Relaxed structures from a DFT study of HBr adsorbed on bare θ-TaN(0001), ending in Ta

They can include metastable forms and reference structures, such as a clean host or a free molecule. Learned potentials proposed many of the starting structures, and made any amorphous part.

A slab (BrHN36Ta48), relaxed in r2SCAN+rVV10 with the first 36 atoms held:
86
Lattice="10.1499 0 0 -5.0749 8.79 0 0 0 26" pbc="T T F"
Ta 0 0 5
Ta 5.075 0 5
Ta 2.537 1.465 5
Ta 7.612 1.465 5
Ta 0 2.93 5
Ta 5.075 2.93 5
Ta -2.537 4.395 5
Ta 2.537 4.395 5
Ta 0 5.86 5
Ta 5.075 5.86 5
Ta -2.537 7.325 5
Ta 2.537 7.325 5
N 3.383 0 6.44
N 8.458 0 6.44
N 0.846 1.465 6.44
N 5.921 1.465 6.44
N -1.692 2.93 6.44
N 3.383 2.93 6.44
N 0.846 4.395 6.44
N 5.921 4.395 6.44
N -1.692 5.86 6.44
N 3.383 5.86 6.44
N -4.229 7.325 6.44
N 0.846 7.325 6.44
Ta 0 0 7.88
Ta 5.075 0 7.88
Ta 2.537 1.465 7.88
Ta 7.612 1.465 7.88
Ta 0 2.93 7.88
Ta 5.075 2.93 7.88
Ta -2.537 4.395 7.88
Ta 2.537 4.395 7.88
Ta 0 5.86 7.88
Ta 5.075 5.86 7.88
Ta -2.537 7.325 7.88
Ta 2.537 7.325 7.88
N 8.457 0.001 9.322
N 0.845 1.464 9.323
N 5.92 1.466 9.323
N 3.384 2.929 9.323
N 8.456 2.931 9.323
N 0.847 4.394 9.322
N 5.92 4.394 9.329
N -1.694 5.858 9.323
N 3.385 5.858 9.323
N 0.846 7.324 9.322
N 5.92 7.322 9.324
N -1.694 8.788 9.323
Ta 10.147 0.001 10.767
Ta 2.538 1.462 10.766
Ta 7.61 1.469 10.767
Ta 0.002 2.93 10.765
Ta 5.076 2.932 10.778
Ta 2.541 4.395 10.768
Ta 7.61 4.395 10.777
Ta 0.002 5.859 10.765
Ta 5.076 5.859 10.776
Ta -2.539 7.321 10.769
Ta 2.538 7.327 10.765
Ta -0.003 8.789 10.765
N 8.451 0.006 12.179
N 0.844 1.464 12.18
N 5.92 1.457 12.181
N -1.687 2.93 12.178
N 3.377 2.926 12.184
N 0.85 4.395 12.176
N 5.919 4.392 12.222
N -1.683 5.859 12.182
N 3.377 5.862 12.179
N 0.849 7.324 12.176
N 5.918 7.329 12.182
N -1.694 8.782 12.178
Ta 7.633 1.444 13.637
Ta 2.534 1.458 13.639
Ta -0.014 2.94 13.64
Ta 2.506 4.387 13.643
Ta -0.005 5.865 13.641
Ta -2.525 7.34 13.644
Ta 2.545 7.325 13.641
Ta -5.074 8.787 13.645
Ta 0.018 8.785 13.638
Ta 5.031 2.864 13.656
Ta -2.475 4.403 13.655
Ta 5.032 5.91 13.652
H 1.692 0.01 14.704
Br 5.883 4.374 15.648

A slab (BrHN36Ta48), relaxed in r2SCAN+rVV10 with the first 36 atoms held:
86
Lattice="10.1499 0 0 -5.0749 8.79 0 0 0 26" pbc="T T F"
Ta 0 0 5
Ta 5.075 0 5
Ta 2.537 1.465 5
Ta 7.612 1.465 5
Ta 0 2.93 5
Ta 5.075 2.93 5
Ta -2.537 4.395 5
Ta 2.537 4.395 5
Ta 0 5.86 5
Ta 5.075 5.86 5
Ta -2.537 7.325 5
Ta 2.537 7.325 5
N 3.383 0 6.44
N 8.458 0 6.44
N 0.846 1.465 6.44
N 5.921 1.465 6.44
N -1.692 2.93 6.44
N 3.383 2.93 6.44
N 0.846 4.395 6.44
N 5.921 4.395 6.44
N -1.692 5.86 6.44
N 3.383 5.86 6.44
N -4.229 7.325 6.44
N 0.846 7.325 6.44
Ta 0 0 7.88
Ta 5.075 0 7.88
Ta 2.537 1.465 7.88
Ta 7.612 1.465 7.88
Ta 0 2.93 7.88
Ta 5.075 2.93 7.88
Ta -2.537 4.395 7.88
Ta 2.537 4.395 7.88
Ta 0 5.86 7.88
Ta 5.075 5.86 7.88
Ta -2.537 7.325 7.88
Ta 2.537 7.325 7.88
N 8.458 -0.001 9.322
N 0.845 1.465 9.322
N 5.92 1.464 9.322
N 3.383 2.929 9.322
N 8.456 2.931 9.324
N 0.845 4.394 9.322
N 5.923 4.394 9.324
N -1.693 5.857 9.324
N 3.384 5.859 9.322
N 0.845 7.324 9.322
N 5.92 7.324 9.322
N -1.692 8.789 9.322
Ta -0.001 0.001 10.768
Ta 2.537 1.465 10.767
Ta 7.611 1.466 10.77
Ta -0.002 2.933 10.77
Ta 5.076 2.929 10.77
Ta -2.538 4.395 10.777
Ta 2.539 4.395 10.768
Ta -0.001 5.858 10.769
Ta 5.078 5.86 10.77
Ta -2.539 7.323 10.77
Ta 2.538 7.325 10.767
Ta -0.001 8.789 10.767
N 8.456 -0.001 12.174
N 0.842 1.468 12.176
N 5.918 1.46 12.176
N 3.383 2.927 12.174
N 8.454 2.933 12.187
N 0.849 4.393 12.178
N 5.925 4.393 12.187
N -1.692 5.858 12.192
N 3.388 5.859 12.175
N 0.846 7.321 12.174
N 5.918 7.327 12.178
N -1.695 8.787 12.175
Ta 10.145 0.004 13.644
Ta 7.611 1.448 13.642
Ta 2.532 1.462 13.644
Ta 0.006 2.913 13.642
Ta 5.058 2.919 13.642
Ta 2.543 4.392 13.644
Ta 0.018 5.877 13.636
Ta 5.054 5.857 13.642
Ta -2.53 7.349 13.637
Ta 2.539 7.319 13.644
Ta -0.003 8.783 13.644
Ta 7.607 4.385 13.705
Br -2.338 4.841 16.361
H 7.135 3.798 17.14

A slab (BrHN36Ta48), relaxed in r2SCAN+rVV10 with the first 36 atoms held:
86
Lattice="10.1499 0 0 -5.0749 8.79 0 0 0 26" pbc="T T F"
Ta 0 0 5
Ta 5.075 0 5
Ta 2.537 1.465 5
Ta 7.612 1.465 5
Ta 0 2.93 5
Ta 5.075 2.93 5
Ta -2.537 4.395 5
Ta 2.537 4.395 5
Ta 0 5.86 5
Ta 5.075 5.86 5
Ta -2.537 7.325 5
Ta 2.537 7.325 5
N 3.383 0 6.44
N 8.458 0 6.44
N 0.846 1.465 6.44
N 5.921 1.465 6.44
N -1.692 2.93 6.44
N 3.383 2.93 6.44
N 0.846 4.395 6.44
N 5.921 4.395 6.44
N -1.692 5.86 6.44
N 3.383 5.86 6.44
N -4.229 7.325 6.44
N 0.846 7.325 6.44
Ta 0 0 7.88
Ta 5.075 0 7.88
Ta 2.537 1.465 7.88
Ta 7.612 1.465 7.88
Ta 0 2.93 7.88
Ta 5.075 2.93 7.88
Ta -2.537 4.395 7.88
Ta 2.537 4.395 7.88
Ta 0 5.86 7.88
Ta 5.075 5.86 7.88
Ta -2.537 7.325 7.88
Ta 2.537 7.325 7.88
N 3.385 -0.001 9.324
N 0.845 1.464 9.323
N 5.919 1.463 9.324
N 3.382 2.931 9.325
N 8.457 2.928 9.323
N 0.845 4.396 9.324
N 5.92 4.394 9.323
N -1.69 5.86 9.325
N 3.381 5.861 9.323
N -4.228 7.324 9.323
N 0.845 7.325 9.33
N 3.381 8.788 9.324
Ta 5.075 0 10.776
Ta 2.537 1.467 10.767
Ta 7.611 1.461 10.767
Ta -0.001 2.929 10.764
Ta 5.072 2.931 10.767
Ta -2.537 4.393 10.765
Ta 2.535 4.399 10.768
Ta 0 5.863 10.777
Ta 5.076 5.86 10.765
Ta -2.534 7.324 10.768
Ta 2.534 7.326 10.776
Ta -5.074 8.787 10.765
N 8.463 0.001 12.181
N 0.842 1.461 12.179
N 5.923 1.47 12.181
N 3.378 2.935 12.188
N 8.457 2.923 12.176
N 0.84 4.391 12.181
N 5.924 4.395 12.179
N -1.698 5.854 12.183
N 3.388 5.862 12.18
N -4.225 7.321 12.177
N 0.842 7.328 12.223
N -1.699 8.789 12.182
Ta 0.002 0.002 13.645
Ta 2.522 1.442 13.638
Ta 7.624 1.488 13.64
Ta -0.007 2.929 13.641
Ta 5.102 2.928 13.637
Ta 2.533 4.399 13.632
Ta 7.607 4.391 13.644
Ta 5.077 5.861 13.642
Ta -2.567 7.326 13.642
Ta 5.042 0.055 13.655
Ta -0.032 5.8 13.658
Ta 2.605 7.32 13.658
H 3.378 2.93 14.73
Br 0.822 7.333 15.653

A slab (BrHN36Ta48), relaxed in rev-vdW-DF2 with the first 36 atoms held:
86
Lattice="10.1844 0 0 -5.0922 8.8199 0 0 0 26.0884" pbc="T T F"
Ta 0 0 5.017
Ta 5.092 0 5.017
Ta 2.546 1.47 5.017
Ta 7.638 1.47 5.017
Ta 0 2.94 5.017
Ta 5.092 2.94 5.017
Ta -2.546 4.41 5.017
Ta 2.546 4.41 5.017
Ta 0 5.88 5.017
Ta 5.092 5.88 5.017
Ta -2.546 7.35 5.017
Ta 2.546 7.35 5.017
N 3.394 0 6.462
N 8.487 0 6.462
N 0.849 1.47 6.462
N 5.941 1.47 6.462
N -1.698 2.94 6.462
N 3.395 2.94 6.462
N 0.849 4.41 6.462
N 5.941 4.41 6.462
N -1.698 5.88 6.462
N 3.394 5.88 6.462
N -4.243 7.35 6.462
N 0.849 7.35 6.462
Ta 0 0 7.907
Ta 5.092 0 7.907
Ta 2.546 1.47 7.907
Ta 7.638 1.47 7.907
Ta 0 2.94 7.907
Ta 5.092 2.94 7.907
Ta -2.546 4.41 7.907
Ta 2.546 4.41 7.907
Ta 0 5.88 7.907
Ta 5.092 5.88 7.907
Ta -2.546 7.35 7.907
Ta 2.546 7.35 7.907
N 8.486 -0.001 9.355
N 0.847 1.471 9.355
N 5.939 1.469 9.355
N -1.698 2.942 9.356
N 3.394 2.94 9.355
N 0.848 4.411 9.356
N 5.943 4.41 9.355
N -1.697 5.88 9.361
N 3.396 5.879 9.357
N -4.242 7.349 9.355
N 0.848 7.348 9.355
N -1.698 8.818 9.356
Ta -0.001 0.001 10.801
Ta 2.543 1.47 10.802
Ta 7.635 1.47 10.801
Ta -0.003 2.943 10.804
Ta 5.092 2.939 10.801
Ta -2.543 4.412 10.812
Ta 2.548 4.411 10.804
Ta -0.001 5.88 10.811
Ta 5.097 5.88 10.804
Ta -2.544 7.348 10.811
Ta 2.547 7.348 10.803
Ta -0.003 8.817 10.803
N 3.393 0.005 12.224
N 8.485 0.003 12.221
N 0.843 1.472 12.219
N 5.936 1.467 12.219
N 3.393 2.934 12.221
N 8.486 2.933 12.225
N 0.849 4.404 12.225
N 5.94 4.404 12.223
N 3.4 5.878 12.23
N -4.244 7.354 12.223
N 0.85 7.356 12.224
N -1.694 5.879 12.262
Ta 0 -0.001 13.685
Ta 5.106 0.023 13.683
Ta 2.547 1.472 13.688
Ta 7.639 1.465 13.688
Ta 0.015 2.915 13.684
Ta 5.094 2.937 13.683
Ta 2.531 4.385 13.682
Ta 7.602 4.355 13.7
Ta 0.061 5.88 13.696
Ta 5.094 5.879 13.675
Ta -2.582 7.404 13.699
Ta 2.53 7.373 13.681
H 3.394 5.875 14.784
Br -1.682 5.863 15.706

A slab (BrHN36Ta48), relaxed in vdW-DF2 with the first 36 atoms held:
86
Lattice="10.427 0 0 -5.2135 9.03 0 0 0 26.7098" pbc="T T F"
Ta 0 0 5.136
Ta 5.214 0 5.136
Ta 2.606 1.505 5.136
Ta 7.82 1.505 5.136
Ta 0 3.01 5.136
Ta 5.214 3.01 5.136
Ta -2.606 4.515 5.136
Ta 2.606 4.515 5.136
Ta 0 6.02 5.136
Ta 5.213 6.02 5.136
Ta -2.606 7.525 5.136
Ta 2.606 7.525 5.136
N 3.475 0 6.616
N 8.689 0 6.616
N 0.869 1.505 6.616
N 6.083 1.505 6.616
N -1.738 3.01 6.616
N 3.475 3.01 6.616
N 0.869 4.515 6.616
N 6.083 4.515 6.616
N -1.738 6.02 6.616
N 3.475 6.02 6.616
N -4.345 7.525 6.616
N 0.869 7.525 6.616
Ta 0 0 8.095
Ta 5.214 0 8.095
Ta 2.606 1.505 8.095
Ta 7.82 1.505 8.095
Ta 0 3.01 8.095
Ta 5.214 3.01 8.095
Ta -2.606 4.515 8.095
Ta 2.606 4.515 8.095
Ta 0 6.02 8.095
Ta 5.213 6.02 8.095
Ta -2.606 7.525 8.095
Ta 2.606 7.525 8.095
N 3.475 -0.001 9.576
N 8.689 -0.001 9.576
N 0.868 1.504 9.576
N 6.082 1.504 9.576
N -1.739 3.011 9.578
N 3.475 3.01 9.576
N 0.868 4.514 9.576
N 6.084 4.514 9.578
N -1.739 6.018 9.578
N 3.476 6.019 9.576
N -4.345 7.524 9.576
N 0.868 7.524 9.576
Ta 0 0.001 11.062
Ta 5.213 -0.001 11.062
Ta 2.607 1.505 11.062
Ta 7.819 1.506 11.064
Ta -0.001 3.012 11.064
Ta 5.215 3.01 11.064
Ta -2.607 4.515 11.072
Ta 2.608 4.515 11.062
Ta -0.001 6.019 11.064
Ta 5.216 6.02 11.064
Ta -2.608 7.523 11.064
Ta 2.607 7.525 11.062
N 0.866 1.507 12.499
N 6.08 1.501 12.501
N 3.476 3.008 12.499
N 8.684 3.014 12.512
N 0.871 4.513 12.501
N 6.089 4.513 12.512
N -1.74 6.016 12.516
N 3.479 6.018 12.499
N 0.867 7.521 12.5
N 6.08 7.526 12.501
N -1.74 9.027 12.499
N 3.474 9.029 12.499
Ta 10.424 -0.001 14.02
Ta 2.603 1.502 14.021
Ta 7.821 1.488 14.017
Ta 0.008 2.991 14.015
Ta 5.199 3.002 14.017
Ta 2.608 4.512 14.02
Ta 0.012 6.034 14.013
Ta 5.193 6.018 14.015
Ta -2.601 7.543 14.013
Ta 2.606 7.521 14.021
Ta -0.002 9.026 14.021
Ta 7.813 4.503 14.081
Br -2.401 4.887 16.977
H 7.387 3.794 17.733

A slab (BrHN36Ta48), relaxed in RPBE with the first 36 atoms held:
86
Lattice="10.2676 0 0 -5.1338 8.892 0 0 0 26.3016" pbc="T T F"
Ta 0 0 5.058
Ta 5.134 0 5.058
Ta 2.566 1.482 5.058
Ta 7.7 1.482 5.058
Ta 0 2.964 5.058
Ta 5.134 2.964 5.058
Ta -2.566 4.446 5.058
Ta 2.566 4.446 5.058
Ta 0 5.928 5.058
Ta 5.134 5.928 5.058
Ta -2.566 7.41 5.058
Ta 2.566 7.41 5.058
N 3.422 0 6.515
N 8.556 0 6.515
N 0.856 1.482 6.515
N 5.99 1.482 6.515
N -1.712 2.964 6.515
N 3.422 2.964 6.515
N 0.856 4.446 6.515
N 5.99 4.446 6.515
N -1.712 5.928 6.515
N 3.422 5.928 6.515
N -4.278 7.41 6.515
N 0.856 7.41 6.515
Ta 0 0 7.971
Ta 5.134 0 7.971
Ta 2.566 1.482 7.971
Ta 7.7 1.482 7.971
Ta 0 2.964 7.971
Ta 5.134 2.964 7.971
Ta -2.566 4.446 7.971
Ta 2.566 4.446 7.971
Ta 0 5.928 7.971
Ta 5.134 5.928 7.971
Ta -2.566 7.41 7.971
Ta 2.566 7.41 7.971
N 8.556 -0.001 9.43
N 0.855 1.482 9.43
N 5.989 1.481 9.43
N 3.422 2.963 9.43
N 8.555 2.965 9.432
N 0.855 4.445 9.43
N 5.991 4.445 9.432
N -1.713 5.925 9.433
N 3.422 5.927 9.43
N -4.278 7.409 9.43
N 0.855 7.409 9.43
N -1.712 8.891 9.43
Ta -0.001 0.001 10.892
Ta 2.567 1.482 10.891
Ta 7.699 1.483 10.894
Ta -0.001 2.966 10.894
Ta 5.135 2.963 10.894
Ta -2.567 4.446 10.902
Ta 2.568 4.446 10.892
Ta -0.001 5.927 10.894
Ta 5.137 5.928 10.894
Ta -2.568 7.408 10.894
Ta 2.567 7.41 10.891
Ta -0.001 8.891 10.892
N 8.554 -0.001 12.314
N 0.853 1.484 12.315
N 5.987 1.478 12.316
N 3.422 2.962 12.314
N 8.552 2.968 12.327
N 0.858 4.444 12.317
N 5.994 4.444 12.328
N -1.713 5.925 12.333
N 3.426 5.927 12.315
N 0.855 7.407 12.314
N 5.987 7.412 12.317
N -1.714 8.889 12.314
Ta 10.264 0.002 13.796
Ta 2.563 1.479 13.796
Ta 7.7 1.468 13.795
Ta 0.007 2.948 13.793
Ta 5.119 2.955 13.794
Ta 2.57 4.444 13.797
Ta 0.015 5.942 13.79
Ta 5.113 5.926 13.794
Ta -2.561 7.43 13.79
Ta 2.568 7.406 13.796
Ta -0.001 8.887 13.797
Ta 7.695 4.435 13.86
Br -2.367 4.884 16.636
H 7.229 3.847 17.441

A slab (BrHN36Ta48), relaxed in rev-vdW-DF2 with the first 36 atoms held:
86
Lattice="10.1844 0 0 -5.0922 8.8199 0 0 0 26.0884" pbc="T T F"
Ta 0 0 5.017
Ta 5.092 0 5.017
Ta 2.546 1.47 5.017
Ta 7.638 1.47 5.017
Ta 0 2.94 5.017
Ta 5.092 2.94 5.017
Ta -2.546 4.41 5.017
Ta 2.546 4.41 5.017
Ta 0 5.88 5.017
Ta 5.092 5.88 5.017
Ta -2.546 7.35 5.017
Ta 2.546 7.35 5.017
N 3.394 0 6.462
N 8.487 0 6.462
N 0.849 1.47 6.462
N 5.941 1.47 6.462
N -1.698 2.94 6.462
N 3.395 2.94 6.462
N 0.849 4.41 6.462
N 5.941 4.41 6.462
N -1.698 5.88 6.462
N 3.394 5.88 6.462
N -4.243 7.35 6.462
N 0.849 7.35 6.462
Ta 0 0 7.907
Ta 5.092 0 7.907
Ta 2.546 1.47 7.907
Ta 7.638 1.47 7.907
Ta 0 2.94 7.907
Ta 5.092 2.94 7.907
Ta -2.546 4.41 7.907
Ta 2.546 4.41 7.907
Ta 0 5.88 7.907
Ta 5.092 5.88 7.907
Ta -2.546 7.35 7.907
Ta 2.546 7.35 7.907
N 8.487 0.001 9.354
N 0.848 1.469 9.355
N 5.94 1.472 9.355
N 3.396 2.939 9.355
N 8.485 2.941 9.355
N 0.85 4.41 9.354
N 5.941 4.409 9.36
N -1.699 5.879 9.354
N 3.396 5.879 9.355
N 0.849 7.349 9.354
N 5.94 7.348 9.355
N -1.699 8.818 9.355
Ta 5.089 -0.001 10.801
Ta 10.182 0.001 10.803
Ta 2.546 1.467 10.803
Ta 7.636 1.474 10.803
Ta 0.002 2.94 10.801
Ta 5.093 2.942 10.812
Ta 2.55 4.41 10.804
Ta 7.635 4.41 10.812
Ta 0.002 5.879 10.801
Ta 5.094 5.878 10.811
Ta -2.548 7.345 10.806
Ta 2.546 7.352 10.801
N 8.48 0.005 12.222
N 0.846 1.47 12.222
N 5.941 1.463 12.223
N -1.695 2.94 12.221
N 3.389 2.936 12.227
N 0.852 4.41 12.218
N -1.69 5.88 12.225
N 3.389 5.881 12.222
N 0.852 7.348 12.218
N 5.938 7.353 12.226
N -1.7 8.813 12.221
N 5.939 4.407 12.261
Ta 2.543 1.466 13.684
Ta 7.66 1.45 13.68
Ta -0.014 2.947 13.682
Ta 5.049 2.874 13.697
Ta -2.485 4.419 13.696
Ta 2.514 4.403 13.684
Ta -0.004 5.887 13.684
Ta 5.051 5.928 13.694
Ta 2.553 7.347 13.685
Ta -2.533 7.364 13.687
Ta 0.018 8.816 13.681
Ta 5.092 8.818 13.688
H 1.698 0.009 14.757
Br 5.911 4.385 15.699

A slab (BrHN36Ta48), relaxed in vdW-DF2 with the first 36 atoms held:
86
Lattice="10.427 0 0 -5.2135 9.03 0 0 0 26.7098" pbc="T T F"
Ta 0 0 5.136
Ta 5.214 0 5.136
Ta 2.606 1.505 5.136
Ta 7.82 1.505 5.136
Ta 0 3.01 5.136
Ta 5.214 3.01 5.136
Ta -2.606 4.515 5.136
Ta 2.606 4.515 5.136
Ta 0 6.02 5.136
Ta 5.213 6.02 5.136
Ta -2.606 7.525 5.136
Ta 2.606 7.525 5.136
N 3.475 0 6.616
N 8.689 0 6.616
N 0.869 1.505 6.616
N 6.083 1.505 6.616
N -1.738 3.01 6.616
N 3.475 3.01 6.616
N 0.869 4.515 6.616
N 6.083 4.515 6.616
N -1.738 6.02 6.616
N 3.475 6.02 6.616
N -4.345 7.525 6.616
N 0.869 7.525 6.616
Ta 0 0 8.095
Ta 5.214 0 8.095
Ta 2.606 1.505 8.095
Ta 7.82 1.505 8.095
Ta 0 3.01 8.095
Ta 5.214 3.01 8.095
Ta -2.606 4.515 8.095
Ta 2.606 4.515 8.095
Ta 0 6.02 8.095
Ta 5.213 6.02 8.095
Ta -2.606 7.525 8.095
Ta 2.606 7.525 8.095
N 8.689 0.001 9.576
N 0.869 1.504 9.577
N 6.082 1.507 9.578
N 3.477 3.009 9.577
N 8.687 3.011 9.577
N 0.871 4.515 9.576
N 6.082 4.514 9.584
N -1.74 6.019 9.577
N 3.477 6.019 9.577
N 0.869 7.524 9.576
N 6.081 7.522 9.578
N -1.74 9.028 9.577
Ta 10.425 0.001 11.061
Ta 2.606 1.501 11.06
Ta 7.817 1.51 11.062
Ta 0.003 3.011 11.059
Ta 5.215 3.012 11.073
Ta 2.612 4.515 11.063
Ta 7.817 4.515 11.072
Ta 0.003 6.019 11.059
Ta 5.215 6.018 11.071
Ta -2.61 7.52 11.064
Ta 2.607 7.527 11.059
Ta -0.003 9.029 11.059
N 8.683 0.007 12.505
N 0.867 1.503 12.506
N 6.078 1.498 12.507
N -1.732 3.013 12.505
N 3.472 3.001 12.512
N 0.876 4.514 12.499
N 6.081 4.512 12.549
N -1.73 6.018 12.511
N 3.473 6.025 12.505
N 0.871 7.523 12.5
N 6.075 7.528 12.509
N -1.743 9.02 12.503
Ta 2.609 1.511 14.013
Ta 7.845 1.476 14.012
Ta 5.164 2.933 14.037
Ta -0.016 3.017 14.013
Ta -2.531 4.522 14.036
Ta 2.566 4.508 14.016
Ta -0.006 6.026 14.015
Ta 5.164 6.081 14.033
Ta -2.584 7.537 14.017
Ta 2.612 7.52 14.016
Ta 0.019 9.026 14.012
Ta 5.203 9.025 14.018
H 1.738 0.011 15.05
Br 6.052 4.494 16.114

A slab (BrHN36Ta48), relaxed in RPBE with the first 36 atoms held:
86
Lattice="10.2676 0 0 -5.1338 8.892 0 0 0 26.3016" pbc="T T F"
Ta 0 0 5.058
Ta 5.134 0 5.058
Ta 2.566 1.482 5.058
Ta 7.7 1.482 5.058
Ta 0 2.964 5.058
Ta 5.134 2.964 5.058
Ta -2.566 4.446 5.058
Ta 2.566 4.446 5.058
Ta 0 5.928 5.058
Ta 5.134 5.928 5.058
Ta -2.566 7.41 5.058
Ta 2.566 7.41 5.058
N 3.422 0 6.515
N 8.556 0 6.515
N 0.856 1.482 6.515
N 5.99 1.482 6.515
N -1.712 2.964 6.515
N 3.422 2.964 6.515
N 0.856 4.446 6.515
N 5.99 4.446 6.515
N -1.712 5.928 6.515
N 3.422 5.928 6.515
N -4.278 7.41 6.515
N 0.856 7.41 6.515
Ta 0 0 7.971
Ta 5.134 0 7.971
Ta 2.566 1.482 7.971
Ta 7.7 1.482 7.971
Ta 0 2.964 7.971
Ta 5.134 2.964 7.971
Ta -2.566 4.446 7.971
Ta 2.566 4.446 7.971
Ta 0 5.928 7.971
Ta 5.134 5.928 7.971
Ta -2.566 7.41 7.971
Ta 2.566 7.41 7.971
N 8.556 0.001 9.43
N 0.855 1.481 9.431
N 5.988 1.484 9.431
N 3.423 2.963 9.431
N 8.554 2.965 9.431
N 0.857 4.445 9.43
N 5.989 4.445 9.437
N -1.713 5.926 9.431
N 3.424 5.926 9.431
N 0.856 7.409 9.43
N 5.988 7.407 9.432
N -1.713 8.89 9.431
Ta 10.265 0.001 10.891
Ta 2.567 1.479 10.891
Ta 7.698 1.486 10.892
Ta 0.002 2.965 10.889
Ta 5.134 2.966 10.902
Ta 2.571 4.446 10.893
Ta 7.698 4.446 10.901
Ta 0.002 5.927 10.889
Ta 5.135 5.926 10.9
Ta -2.569 7.405 10.894
Ta 2.567 7.412 10.889
Ta -0.003 8.891 10.889
N 8.549 0.006 12.319
N 0.854 1.481 12.32
N 5.989 1.474 12.322
N -1.707 2.964 12.319
N 3.416 2.959 12.325
N 0.86 4.446 12.315
N -1.704 5.927 12.323
N 3.417 5.93 12.32
N 0.859 7.408 12.315
N 5.986 7.413 12.324
N -1.715 8.884 12.318
N 5.988 4.443 12.36
Ta 2.564 1.478 13.792
Ta 7.723 1.46 13.79
Ta 5.091 2.898 13.81
Ta -0.015 2.973 13.792
Ta 2.533 4.439 13.795
Ta -2.506 4.454 13.81
Ta -0.006 5.934 13.793
Ta 5.091 5.977 13.808
Ta -2.554 7.426 13.796
Ta 2.574 7.408 13.794
Ta 0.019 8.888 13.791
Ta 5.134 8.889 13.798
H 1.712 0.01 14.867
Br 5.956 4.424 15.845
